Relaxed structures from a DFT study of interstitial Zn at the Ga core of the 30° Shockley partial in GaAs (F-43m)

They can include metastable forms and reference structures, such as a clean host or a free molecule. Learned potentials proposed many of the starting structures, and made any amorphous part.

The defect in the dipole's cell (As288Ga288Zn), relaxed in r2SCAN:
577
Lattice="21.4436 -19.6645 0.9696 20.3312 19.6645 -0.8532 0 0 16.0337" pbc="T T T"
As 12.494 9.412 -0.36
Ga 28.722 10.223 -0.285
As 17.194 6.134 -0.184
As 24.149 6.122 -0.153
Ga 19.515 6.942 -0.152
Ga 26.456 6.933 -0.207
As 19.488 9.395 -0.163
As 26.425 9.386 -0.209
Ga 14.829 10.219 -0.232
Ga 21.805 10.208 -0.157
As 14.855 12.68 -0.203
Ga 17.259 3.683 -0.119
Ga 24.217 3.67 -0.101
As 21.806 12.662 -0.12
Ga 17.188 13.488 -0.129
Ga 24.115 13.478 -0.148
As 24.139 15.933 -0.073
Ga 22.021 0.399 0.043
As 17.254 15.943 -0.041
Ga 19.584 16.78 -0.016
As 12.967 -0.456 0.142
Ga 15.211 0.415 0.053
Ga 26.857 -2.858 0.235
Ga 12.986 -2.917 0.289
As 31.64 -3.576 0.393
Ga 10.729 -6.306 0.472
Ga 31.623 -6.061 0.493
As 10.756 -3.896 0.478
As 8.391 -7.008 0.598
Ga 6.1 -2.898 0.722
Ga 33.999 -2.819 0.866
As 6.142 -0.424 0.862
Ga 3.905 0.445 0.969
As 41.227 -0.422 1.103
Ga 38.938 0.414 1.166
As 4.22 2.888 1.206
Ga 6.58 3.691 1.269
As 34.219 -0.386 1.369
As 6.636 6.148 1.37
Ga 34.494 3.738 1.519
As 34.524 6.182 1.542
Ga 8.981 6.935 1.557
Ga 11.328 10.26 1.617
As 11.425 2.812 1.683
As 32.192 2.987 1.692
As 13.688 6.134 1.721
Ga 29.907 6.994 1.672
As 29.89 9.434 1.695
As 9.582 -0.621 1.767
Ga 13.741 3.677 1.797
Ga 27.68 3.674 1.848
As 27.621 6.131 1.788
Ga 16.016 6.948 1.805
As 16 9.404 1.785
As 22.96 9.389 1.843
Ga 18.326 10.214 1.839
Ga 25.27 10.201 1.804
As 25.263 12.653 1.836
As 18.43 2.857 1.909
As 25.381 2.855 1.907
Ga 20.743 3.671 1.917
As 20.678 6.124 1.861
Ga 22.99 6.936 1.851
As 18.341 12.67 1.877
Ga 20.661 13.488 1.895
As 23.216 -0.42 2.044
As 30.065 -0.401 1.952
Ga 25.517 0.402 2.004
As 20.712 15.944 1.98
Ga 23.027 16.776 1.961
As 16.274 -0.415 2.113
Ga 11.764 0.398 2.075
Ga 18.571 0.409 2.067
As 18.726 -16.788 2.214
Ga 21.039 -15.957 2.179
As 21.04 -3.685 2.189
Ga 16.406 -2.868 2.217
Ga 23.353 -2.87 2.19
As 21.104 -13.502 2.254
Ga 16.495 -12.673 2.316
Ga 23.424 -12.682 2.263
As 16.5 -10.222 2.337
As 23.448 -10.226 2.29
Ga 18.808 -9.407 2.293
Ga 25.773 -9.411 2.333
As 18.787 -6.954 2.275
As 25.767 -6.954 2.306
Ga 21.098 -6.138 2.257
As 14.114 -3.705 2.308
As 28.053 -3.674 2.282
Ga 30.375 -2.817 2.325
Ga 14.154 -6.159 2.353
Ga 28.093 -6.131 2.377
Ga 9.556 -3.009 2.41
As 30.449 -10.253 2.483
Ga 11.875 -9.443 2.469
As 11.86 -7 2.497
As 32.795 -6.927 2.534
Ga 32.196 0.647 2.468
Ga 7.233 -6.199 2.616
As 7.25 -3.755 2.672
Ga 7.496 0.417 2.749
Ga 35.139 -6.145 2.763
As 35.195 -3.686 2.851
Ga 37.556 -2.89 2.946
As 2.838 -0.423 2.977
Ga 0.556 0.422 3.039
As 37.835 -0.442 3.17
Ga 35.56 0.356 3.325
As 7.795 2.831 3.261
As 35.623 2.852 3.476
Ga 10.169 3.59 3.609
As 10.163 6.076 3.594
Ga 33.378 6.986 3.565
As 12.494 9.409 3.649
Ga 31.081 3.85 3.707
As 31.047 6.264 3.682
Ga 12.492 6.935 3.699
Ga 28.734 10.226 3.717
As 14.924 2.856 3.844
As 28.839 2.863 3.844
As 17.188 6.127 3.825
Ga 26.462 6.947 3.797
As 19.489 9.394 3.845
As 26.43 9.398 3.797
Ga 14.828 10.221 3.778
As 14.851 12.682 3.809
As 21.914 2.854 3.93
Ga 17.25 3.673 3.893
Ga 24.216 3.671 3.905
As 24.156 6.125 3.852
Ga 19.51 6.939 3.857
Ga 21.807 10.211 3.851
As 21.817 12.668 3.886
Ga 17.183 13.487 3.887
Ga 24.13 13.488 3.858
As 24.182 15.948 3.932
Ga 22.055 0.403 4.037
Ga 28.915 0.382 3.974
As 17.242 15.941 3.982
Ga 19.569 16.775 4.001
As 19.761 -0.418 4.061
As 26.627 -0.419 4.051
Ga 15.053 0.411 4.085
As 22.184 -16.781 4.176
Ga 17.581 -15.962 4.241
Ga 24.512 -15.95 4.187
As 17.575 -3.69 4.217
As 24.529 -3.69 4.218
Ga 19.876 -2.869 4.184
As 12.73 -0.435 4.198
As 17.64 -13.504 4.303
As 24.583 -13.495 4.27
Ga 19.949 -12.682 4.267
Ga 26.915 -12.682 4.333
As 19.964 -10.226 4.294
Ga 22.28 -9.409 4.291
As 15.326 -6.964 4.342
As 22.264 -6.955 4.271
Ga 17.629 -6.142 4.28
Ga 24.584 -6.143 4.294
Ga 12.939 -2.884 4.3
Ga 26.846 -2.863 4.25
As 13.048 -10.242 4.44
As 26.95 -10.22 4.352
Ga 15.347 -9.413 4.353
As 29.298 -6.929 4.408
As 31.662 -3.579 4.402
Ga 29.284 -9.403 4.46
Ga 10.67 -6.142 4.488
Ga 31.631 -6.063 4.501
As 10.636 -3.663 4.502
As 8.382 -6.991 4.604
Ga 6.169 -2.899 4.724
As 6.417 -0.435 4.82
Ga 34.043 -2.841 4.863
Ga 4.093 0.419 4.941
Ga 32.253 0.653 4.936
As 41.182 -0.427 5.141
Ga 38.902 0.415 5.219
As 4.248 2.876 5.205
As 34.382 -0.43 5.321
Ga 6.596 3.68 5.262
As 6.646 6.142 5.367
Ga 34.516 3.751 5.495
As 34.534 6.192 5.55
Ga 8.986 6.934 5.559
Ga 11.328 10.259 5.625
As 11.384 2.788 5.715
As 32.227 2.989 5.653
As 13.676 6.116 5.734
Ga 29.896 7.014 5.708
As 29.885 9.449 5.714
Ga 13.722 3.652 5.815
Ga 27.663 3.685 5.827
As 27.613 6.141 5.796
Ga 16.009 6.937 5.814
As 15.998 9.395 5.792
Ga 18.325 10.207 5.847
Ga 25.267 10.198 5.813
As 30.223 -0.356 5.949
As 18.434 2.858 5.914
As 25.369 2.857 5.916
Ga 20.745 3.672 5.923
As 20.679 6.124 5.867
Ga 22.991 6.936 5.855
As 22.959 9.388 5.85
As 25.256 12.648 5.85
As 18.346 12.663 5.883
Ga 20.665 13.486 5.9
Ga 18.586 0.409 6.036
Ga 25.472 0.403 6.038
As 20.722 15.942 5.98
Ga 23.037 16.782 5.956
As 16.297 -0.421 6.058
As 23.183 -0.422 6.069
As 18.723 -16.785 6.229
Ga 21.036 -15.953 6.193
As 21.036 -3.687 6.204
Ga 16.408 -2.873 6.209
Ga 23.346 -2.872 6.202
As 21.102 -13.498 6.265
Ga 16.503 -12.666 6.323
Ga 23.421 -12.674 6.274
As 23.449 -10.219 6.299
Ga 18.81 -9.404 6.304
Ga 25.775 -9.404 6.344
As 18.785 -6.952 6.289
As 25.773 -6.946 6.314
Ga 14.159 -6.161 6.347
Ga 21.096 -6.139 6.269
As 14.117 -3.709 6.285
As 28.071 -3.657 6.287
Ga 30.398 -2.787 6.321
Ga 11.623 0.386 6.271
As 16.502 -10.216 6.35
Ga 11.874 -9.444 6.443
As 11.863 -7.003 6.438
Ga 28.102 -6.119 6.384
As 30.45 -10.255 6.49
As 32.792 -6.93 6.546
Ga 7.226 -6.21 6.634
Ga 9.523 -3.007 6.626
As 7.225 -3.77 6.717
Ga 35.134 -6.149 6.779
As 35.183 -3.691 6.881
As 2.884 -0.417 6.923
Ga 37.534 -2.878 6.964
Ga 0.598 0.422 7.004
Ga 7.352 0.437 6.95
As 37.731 -0.42 7.208
As 9.517 -0.613 7.255
As 7.757 2.857 7.29
Ga 35.438 0.433 7.357
As 35.608 2.895 7.486
Ga 10.147 3.607 7.632
As 10.154 6.086 7.606
Ga 33.368 6.996 7.57
Ga 31.076 3.748 7.673
As 31.061 6.196 7.677
Ga 12.488 6.936 7.708
As 12.494 9.409 7.656
Ga 28.718 10.231 7.729
As 28.808 2.887 7.835
As 17.195 6.133 7.834
Ga 26.452 6.939 7.808
As 26.424 9.391 7.807
Ga 14.83 10.216 7.785
As 14.857 12.676 7.815
Ga 28.974 0.438 7.898
As 14.946 2.854 7.852
As 21.905 2.852 7.941
Ga 17.259 3.683 7.898
Ga 24.209 3.672 7.914
As 24.146 6.124 7.862
Ga 19.515 6.941 7.866
As 19.489 9.394 7.855
Ga 21.805 10.207 7.86
As 21.807 12.661 7.898
Ga 17.19 13.487 7.889
Ga 24.116 13.477 7.869
As 24.14 15.932 7.946
As 26.677 -0.408 8.029
As 17.255 15.942 7.977
Ga 19.586 16.779 8.003
As 19.711 -0.416 8.076
Ga 15.212 0.415 8.069
Ga 22.01 0.399 8.053
As 22.196 -16.782 8.178
Ga 24.523 -15.952 8.186
As 17.557 -3.686 8.228
As 24.535 -3.684 8.224
Ga 19.861 -2.867 8.193
Ga 26.853 -2.854 8.25
As 12.968 -0.455 8.158
Ga 17.583 -15.958 8.254
As 17.639 -13.5 8.314
As 24.587 -13.497 8.271
Ga 19.949 -12.681 8.278
Ga 26.921 -12.692 8.335
As 19.967 -10.225 8.303
Ga 22.283 -9.408 8.301
As 22.269 -6.953 8.279
Ga 17.616 -6.139 8.291
Ga 24.589 -6.138 8.301
Ga 12.986 -2.916 8.305
As 13.026 -10.219 8.448
As 26.95 -10.228 8.358
Ga 15.335 -9.411 8.362
As 15.31 -6.959 8.353
As 29.293 -6.934 8.417
As 31.645 -3.586 8.41
Ga 29.283 -9.408 8.467
Ga 10.729 -6.304 8.488
Ga 31.624 -6.067 8.511
As 10.757 -3.895 8.495
As 8.39 -7.001 8.613
Ga 6.102 -2.899 8.741
Ga 34.004 -2.813 8.877
As 6.146 -0.424 8.882
Ga 3.91 0.445 8.991
As 41.233 -0.423 9.124
Ga 38.944 0.411 9.188
As 4.221 2.888 9.225
As 34.182 -0.373 9.302
Ga 6.582 3.69 9.287
As 6.636 6.147 9.387
Ga 34.49 3.746 9.519
As 34.524 6.188 9.554
Ga 8.981 6.933 9.574
Ga 11.328 10.256 9.634
As 11.426 2.811 9.7
As 32.186 3.006 9.674
As 13.688 6.133 9.738
Ga 29.898 7.009 9.685
As 29.886 9.447 9.71
As 9.584 -0.621 9.785
Ga 13.742 3.677 9.814
As 27.615 6.138 9.803
Ga 16.017 6.947 9.823
As 16.001 9.403 9.803
Ga 25.27 10.202 9.822
As 30.035 -0.408 9.938
As 18.43 2.857 9.927
As 25.371 2.857 9.921
Ga 20.742 3.671 9.936
Ga 27.668 3.682 9.858
As 20.678 6.123 9.878
Ga 22.99 6.936 9.869
As 22.961 9.389 9.861
Ga 18.327 10.213 9.857
As 18.342 12.669 9.895
As 25.263 12.653 9.855
Ga 20.661 13.487 9.913
Ga 25.486 0.404 10.012
As 20.712 15.943 9.999
Ga 23.028 16.775 9.979
As 16.274 -0.415 10.13
As 23.193 -0.422 10.056
Ga 11.766 0.397 10.093
Ga 18.571 0.409 10.085
As 18.732 -16.789 10.232
Ga 21.043 -15.957 10.198
As 21.036 -3.687 10.206
Ga 16.407 -2.867 10.234
Ga 23.347 -2.871 10.205
As 21.105 -13.502 10.271
Ga 16.495 -12.67 10.331
Ga 23.425 -12.683 10.281
As 23.448 -10.226 10.307
Ga 18.808 -9.406 10.309
Ga 25.772 -9.412 10.35
As 18.785 -6.954 10.291
As 25.765 -6.955 10.322
Ga 21.096 -6.139 10.274
As 14.115 -3.703 10.325
As 28.047 -3.676 10.297
Ga 30.367 -2.819 10.329
Ga 32.169 0.657 10.318
As 16.499 -10.22 10.354
Ga 14.154 -6.157 10.37
Ga 28.09 -6.132 10.393
Ga 9.557 -3.009 10.428
As 30.448 -10.255 10.501
Ga 11.874 -9.439 10.485
As 11.86 -6.997 10.514
As 32.794 -6.933 10.551
Ga 7.233 -6.199 10.635
As 7.252 -3.754 10.69
Ga 35.136 -6.15 10.777
Ga 7.499 0.416 10.769
As 35.191 -3.692 10.863
Ga 37.548 -2.89 10.959
As 2.838 -0.424 10.997
Ga 0.554 0.421 11.06
As 37.79 -0.436 11.171
Ga 35.505 0.364 11.272
As 7.796 2.83 11.279
As 35.612 2.854 11.477
Ga 10.169 3.59 11.626
As 10.163 6.075 11.612
Ga 33.374 6.987 11.577
Ga 31.072 3.858 11.677
As 31.041 6.271 11.688
Ga 12.492 6.934 11.717
As 12.494 9.409 11.667
Ga 28.734 10.226 11.738
As 28.833 2.86 11.842
As 17.189 6.126 11.843
Ga 26.462 6.947 11.816
As 26.431 9.399 11.816
Ga 14.827 10.222 11.795
As 14.848 12.684 11.826
Ga 28.87 0.376 11.936
As 14.925 2.856 11.862
As 21.914 2.853 11.95
Ga 17.251 3.672 11.911
Ga 24.216 3.671 11.923
As 24.157 6.125 11.871
Ga 19.511 6.939 11.875
As 19.49 9.394 11.862
Ga 21.807 10.21 11.869
As 21.817 12.667 11.904
Ga 17.181 13.488 11.901
Ga 24.131 13.488 11.877
As 17.236 15.943 11.995
As 24.183 15.947 11.95
Ga 19.563 16.776 12.016
As 19.76 -0.418 12.081
As 26.591 -0.423 12.053
Ga 15.055 0.411 12.104
Ga 22.053 0.403 12.058
As 22.184 -16.782 12.196
Ga 24.512 -15.95 12.206
As 17.574 -3.691 12.235
As 24.523 -3.693 12.234
Ga 19.875 -2.869 12.202
As 12.732 -0.435 12.216
Ga 17.575 -15.965 12.252
As 17.635 -13.506 12.318
As 24.583 -13.495 12.288
Ga 19.946 -12.684 12.284
As 19.962 -10.228 12.31
Ga 22.278 -9.411 12.308
As 22.261 -6.957 12.287
Ga 17.628 -6.143 12.298
Ga 24.581 -6.145 12.311
Ga 12.939 -2.884 12.318
Ga 26.839 -2.863 12.262
Ga 26.915 -12.682 12.351
As 26.949 -10.221 12.368
Ga 15.346 -9.413 12.37
As 15.325 -6.965 12.359
As 29.296 -6.93 12.424
As 31.657 -3.583 12.409
As 13.047 -10.242 12.456
Ga 29.283 -9.404 12.477
Ga 10.671 -6.142 12.507
Ga 31.628 -6.067 12.515
As 10.637 -3.662 12.519
As 8.383 -6.991 12.624
Ga 6.17 -2.9 12.742
As 6.418 -0.436 12.838
Ga 32.232 0.651 12.786
Ga 34.035 -2.843 12.871
Ga 4.092 0.418 12.959
As 41.155 -0.424 13.151
Ga 38.867 0.414 13.226
As 4.249 2.875 13.223
As 34.353 -0.425 13.301
Ga 6.596 3.68 13.28
As 6.646 6.142 13.384
Ga 34.501 3.742 13.498
As 32.208 2.975 13.63
As 34.526 6.184 13.562
Ga 8.986 6.934 13.576
Ga 11.328 10.261 13.642
As 11.384 2.788 13.732
Ga 29.9 7.004 13.726
As 29.888 9.441 13.732
Ga 13.722 3.653 13.832
Ga 27.672 3.678 13.836
As 13.676 6.116 13.752
As 27.616 6.135 13.813
Ga 16.008 6.938 13.831
As 15.997 9.396 13.809
Ga 25.268 10.197 13.832
As 30.2 -0.359 13.902
As 18.436 2.857 13.932
As 25.374 2.855 13.933
Ga 20.747 3.671 13.943
As 20.68 6.123 13.885
Ga 22.992 6.935 13.874
As 22.959 9.387 13.868
Ga 18.325 10.208 13.863
As 25.257 12.647 13.869
As 18.344 12.665 13.899
Ga 20.663 13.487 13.916
As 20.719 15.943 13.995
Ga 23.034 16.782 13.971
As 16.299 -0.421 14.077
As 23.188 -0.423 14.09
Ga 18.589 0.408 14.058
Ga 25.477 0.403 14.06
As 18.711 -16.788 14.244
Ga 21.028 -15.955 14.209
As 21.036 -3.688 14.221
Ga 16.408 -2.873 14.227
Ga 23.347 -2.873 14.22
As 21.098 -13.5 14.281
Ga 16.497 -12.672 14.338
Ga 23.418 -12.676 14.29
As 23.447 -10.22 14.316
Ga 18.808 -9.407 14.321
As 18.784 -6.954 14.306
As 25.772 -6.946 14.33
Ga 21.096 -6.14 14.287
As 14.117 -3.71 14.303
As 28.069 -3.655 14.3
Ga 30.396 -2.791 14.327
Ga 11.623 0.386 14.288
As 16.499 -10.221 14.367
Ga 25.774 -9.405 14.36
Ga 14.159 -6.163 14.365
Ga 28.101 -6.117 14.399
As 30.45 -10.254 14.507
Ga 11.875 -9.447 14.461
As 11.864 -7.005 14.456
As 32.79 -6.928 14.562
Ga 9.523 -3.007 14.644
Ga 7.227 -6.212 14.653
As 7.225 -3.772 14.735
Ga 35.131 -6.144 14.796
As 35.177 -3.684 14.896
As 2.873 -0.415 14.934
Ga 37.531 -2.877 14.98
Ga 0.583 0.421 15.013
Ga 7.352 0.437 14.966
As 37.705 -0.419 15.225
As 9.516 -0.614 15.272
As 7.758 2.857 15.307
Ga 35.4 0.436 15.38
As 35.581 2.893 15.502
Zn 32.272 0.665 15.633
Ga 10.147 3.608 15.649
As 10.154 6.087 15.623
Ga 33.372 6.99 15.588
Ga 31.085 3.723 15.697
As 31.07 6.18 15.694
Ga 12.488 6.938 15.725
Ga 29.004 0.435 15.916
As 14.946 2.854 15.869
As 28.815 2.878 15.851
As 26.699 -0.411 16.046
As 21.912 2.851 15.96
As 19.72 -0.416 16.097
As 22.191 -16.783 16.193
Ga 24.52 -15.953 16.202
As 17.558 -3.686 16.245
As 24.538 -3.685 16.241
Ga 19.863 -2.867 16.211
Ga 17.567 -15.966 16.269
As 17.631 -13.507 16.33
As 24.586 -13.497 16.287
Ga 19.943 -12.685 16.294
As 19.965 -10.228 16.32
Ga 22.281 -9.409 16.317
As 22.269 -6.954 16.296
Ga 17.617 -6.14 16.308
Ga 24.589 -6.14 16.318
Ga 26.92 -12.691 16.352
As 26.95 -10.227 16.374
Ga 15.336 -9.413 16.38
As 15.31 -6.96 16.371
As 29.293 -6.93 16.433
As 13.028 -10.224 16.466
Ga 29.283 -9.406 16.483
